Relaxed structures: P-31c Ti6O(0001) on R-3m CdCl2(0001)

4 cells of Ti6O(0001) on 7 of CdCl2(0001), with [2-1-10] along [41-50]; the film is strained by −0.3% and −0.3% in the plane and +0.3% along its normal. The learned potential PET-MAD placed the film on the substrate, for up to three pairs of terminations. DFT then relaxed up to 6 Å on each side of the interface, with the rest of the substrate held and the rest of the film rigid, and the same atoms of each slab alone.

The interface (28 Cd, 56 Cl, 12 O and 72 Ti atoms), relaxed in r2SCAN+rVV10:
168
Lattice="-1.9201 9.977 0 -7.6803 -6.6513 0 0 0 50.4" pbc="T T F"
Cl -7.683 -2.219 7.605
Cl -3.843 -2.219 7.605
Cl -5.763 1.107 7.605
Cl -1.923 1.107 7.605
Cl -7.683 4.432 7.605
Cl -3.843 4.432 7.605
Cl -1.923 7.758 7.605
Cd -5.762 -3.326 9.049
Cd -7.682 -0.001 9.049
Cd -3.842 -0.001 9.049
Cd -0.002 -0.001 9.049
Cd -5.762 3.325 9.049
Cd -1.922 3.325 9.049
Cd -3.842 6.65 9.049
Cl -7.683 -4.435 10.485
Cl -5.763 -1.109 10.485
Cl -1.923 -1.109 10.485
Cl -7.683 2.217 10.485
Cl -3.843 2.217 10.485
Cl -5.763 5.542 10.485
Cl -1.923 5.542 10.485
Cl -5.76 -3.326 13.446
Cl -7.68 0 13.446
Cl -3.84 0 13.446
Cl 0 0 13.446
Cl -5.76 3.326 13.446
Cl -1.92 3.326 13.446
Cl -3.84 6.651 13.446
Cd -7.68 -4.434 14.886
Cd -5.76 -1.109 14.886
Cd -1.92 -1.109 14.886
Cd -7.68 2.217 14.886
Cd -3.84 2.217 14.886
Cd -5.76 5.543 14.886
Cd -1.92 5.543 14.886
Cl -7.68 -2.217 16.325
Cl -3.84 -2.217 16.325
Cl -5.76 1.109 16.325
Cl -1.92 1.109 16.325
Cl -7.68 4.434 16.325
Cl -3.84 4.434 16.325
Cl -1.92 7.76 16.325
Cl -7.68 -4.434 19.238
Cl -5.76 -1.109 19.238
Cl -1.92 -1.109 19.238
Cl -7.68 2.217 19.238
Cl -3.84 2.217 19.238
Cl -5.76 5.543 19.238
Cl -1.92 5.543 19.238
Cd -7.68 -2.217 20.678
Cd -3.84 -2.217 20.678
Cd -5.76 1.109 20.678
Cd -1.92 1.109 20.678
Cd -7.68 4.434 20.678
Cd -3.84 4.434 20.678
Cd -1.92 7.76 20.678
Cl -5.76 -3.326 22.117
Cl -7.68 0 22.117
Cl -3.84 0 22.117
Cl 0 0 22.117
Cl -5.76 3.326 22.117
Cl -1.92 3.326 22.117
Cl -3.84 6.651 22.117
Cl -1.934 1.072 24.816
Cl -3.86 -2.273 24.981
Cl -7.652 -2.105 25.006
Cl -7.634 4.433 24.98
Cl -3.917 4.469 24.965
Cl -1.869 7.67 25.044
Cl -5.885 1.083 25.052
Cd -1.947 3.321 26.18
Cd -3.854 -0.026 26.27
Cd 0 0.001 26.263
Cd -5.788 -3.322 26.427
Cd -5.77 3.304 26.474
Cd -3.85 6.648 26.461
Cd -7.71 -0.01 26.697
Cl -7.793 -4.406 27.663
Cl -1.87 -1.047 27.729
Cl -3.789 2.127 27.69
Cl -5.697 -1.134 27.934
Cl -7.734 2.303 27.948
Cl -2.019 5.421 27.905
Cl -5.788 5.54 27.916
O -6.919 -5.069 30.344
O -3.142 -1.713 30.33
O -7.89 -0.04 30.255
O -4.072 3.321 30.338
Ti -1.472 5.531 31.236
Ti -7.28 -3.429 31.295
Ti -4.369 -2.787 31.326
Ti -6.342 -0.579 31.261
Ti -3.437 -0.072 31.309
Ti -0.521 0.52 31.315
Ti -8.222 1.576 31.251
Ti -5.302 2.204 31.314
Ti -2.5 2.759 31.306
Ti -7.298 4.403 31.343
Ti -4.391 4.924 31.326
Ti -3.476 7.751 31.3
Ti -5.69 -3.905 33.524
Ti -7.574 -1.702 33.492
Ti -4.737 -1.158 33.508
Ti -1.857 -0.582 33.52
Ti -6.65 1.082 33.497
Ti -3.725 1.632 33.52
Ti -0.877 2.146 33.514
Ti -8.534 3.266 33.513
Ti -5.674 3.817 33.526
Ti -2.786 4.421 33.504
Ti -4.694 6.62 33.526
Ti -1.842 7.144 33.488
O -5.999 -2.254 34.751
O -2.151 1.067 34.757
O -6.953 2.725 34.753
O -3.107 6.058 34.75
Ti -7.264 -3.348 35.989
Ti -4.413 -2.812 35.989
Ti -6.303 -0.611 35.99
Ti -3.424 -0.023 35.989
Ti -0.573 0.514 35.989
Ti -8.225 1.64 35.989
Ti -5.373 2.177 35.989
Ti -2.463 2.714 35.99
Ti -7.263 4.377 35.99
Ti -4.384 4.966 35.989
Ti -1.533 5.502 35.989
Ti -3.423 7.703 35.99
Ti -5.683 -3.937 38.24
Ti -7.604 -1.686 38.24
Ti -4.694 -1.148 38.24
Ti -1.843 -0.611 38.24
Ti -6.643 1.052 38.24
Ti -3.764 1.639 38.24
Ti -0.854 2.178 38.24
Ti -8.564 3.302 38.24
Ti -5.654 3.84 38.24
Ti -2.803 4.377 38.24
Ti -4.724 6.628 38.24
Ti -1.814 7.166 38.24
O -6.954 -5.026 39.476
O -3.114 -1.7 39.476
O -7.914 -0.038 39.476
O -4.074 3.288 39.476
Ti -7.27 -3.385 40.688
Ti -4.377 -2.797 40.691
Ti -6.331 -0.59 40.688
Ti -3.43 -0.059 40.688
Ti -0.537 0.529 40.691
Ti -8.23 1.604 40.688
Ti -5.337 2.191 40.691
Ti -2.491 2.736 40.688
Ti -7.291 4.399 40.688
Ti -4.39 4.929 40.688
Ti -1.497 5.517 40.691
Ti -3.451 7.724 40.688
Ti -5.659 -3.915 42.885
Ti -7.584 -1.715 42.887
Ti -4.716 -1.148 42.889
Ti -1.819 -0.589 42.885
Ti -6.62 1.073 42.885
Ti -3.744 1.611 42.887
Ti -0.876 2.178 42.889
Ti -8.544 3.274 42.887
Ti -5.676 3.841 42.889
Ti -2.779 4.399 42.885
Ti -4.704 6.599 42.887
Ti -1.836 7.167 42.889

The strained slab of P-31c Ti6O(0001) alone (12 O and 72 Ti atoms), relaxed in r2SCAN+rVV10:
84
Lattice="-1.9201 9.977 0 -7.6803 -6.6513 0 0 0 25.6" pbc="T T F"
O -6.949 -5.03 6.511
O -3.109 -1.704 6.511
O -7.91 -0.041 6.511
O -4.069 3.285 6.511
Ti -7.275 -3.408 7.499
Ti -4.36 -2.784 7.501
Ti -6.353 -0.573 7.503
Ti -3.435 -0.082 7.499
Ti -0.52 0.542 7.501
Ti -8.235 1.581 7.5
Ti -5.32 2.205 7.501
Ti -2.512 2.753 7.503
Ti -7.312 4.415 7.504
Ti -4.395 4.907 7.5
Ti -1.48 5.531 7.501
Ti -3.472 7.741 7.504
Ti -5.687 -3.902 9.719
Ti -7.576 -1.703 9.721
Ti -4.728 -1.167 9.716
Ti -1.847 -0.576 9.719
Ti -6.648 1.087 9.719
Ti -3.736 1.623 9.721
Ti -0.887 2.158 9.717
Ti -8.536 3.286 9.721
Ti -5.688 3.821 9.717
Ti -2.807 4.412 9.719
Ti -4.696 6.612 9.721
Ti -1.847 7.147 9.717
O -5.996 -2.257 10.961
O -2.156 1.069 10.961
O -6.956 2.731 10.961
O -3.116 6.057 10.961
Ti -7.268 -3.347 12.195
Ti -4.417 -2.81 12.195
Ti -6.307 -0.61 12.195
Ti -3.428 -0.021 12.195
Ti -0.577 0.515 12.195
Ti -8.228 1.641 12.195
Ti -5.377 2.178 12.195
Ti -2.467 2.716 12.195
Ti -7.267 4.378 12.195
Ti -4.388 4.967 12.195
Ti -1.537 5.504 12.195
Ti -3.427 7.704 12.195
Ti -5.686 -3.936 14.445
Ti -7.607 -1.685 14.446
Ti -4.698 -1.147 14.445
Ti -1.846 -0.61 14.445
Ti -6.646 1.053 14.445
Ti -3.767 1.641 14.446
Ti -0.858 2.179 14.445
Ti -8.567 3.303 14.446
Ti -5.658 3.842 14.445
Ti -2.806 4.379 14.445
Ti -4.727 6.629 14.446
Ti -1.818 7.167 14.445
O -6.957 -5.025 15.682
O -3.117 -1.699 15.682
O -7.918 -0.036 15.682
O -4.077 3.289 15.682
Ti -7.273 -3.383 16.893
Ti -4.38 -2.796 16.896
Ti -6.335 -0.589 16.894
Ti -3.433 -0.058 16.893
Ti -0.54 0.53 16.896
Ti -8.233 1.605 16.893
Ti -5.34 2.193 16.896
Ti -2.494 2.737 16.894
Ti -7.295 4.4 16.894
Ti -4.393 4.931 16.893
Ti -1.5 5.519 16.896
Ti -3.454 7.726 16.894
Ti -5.663 -3.914 19.09
Ti -7.587 -1.713 19.093
Ti -4.719 -1.146 19.095
Ti -1.823 -0.588 19.09
Ti -6.623 1.075 19.09
Ti -3.747 1.612 19.093
Ti -0.879 2.179 19.095
Ti -8.547 3.275 19.093
Ti -5.679 3.842 19.095
Ti -2.783 4.4 19.09
Ti -4.707 6.601 19.093
Ti -1.839 7.168 19.095
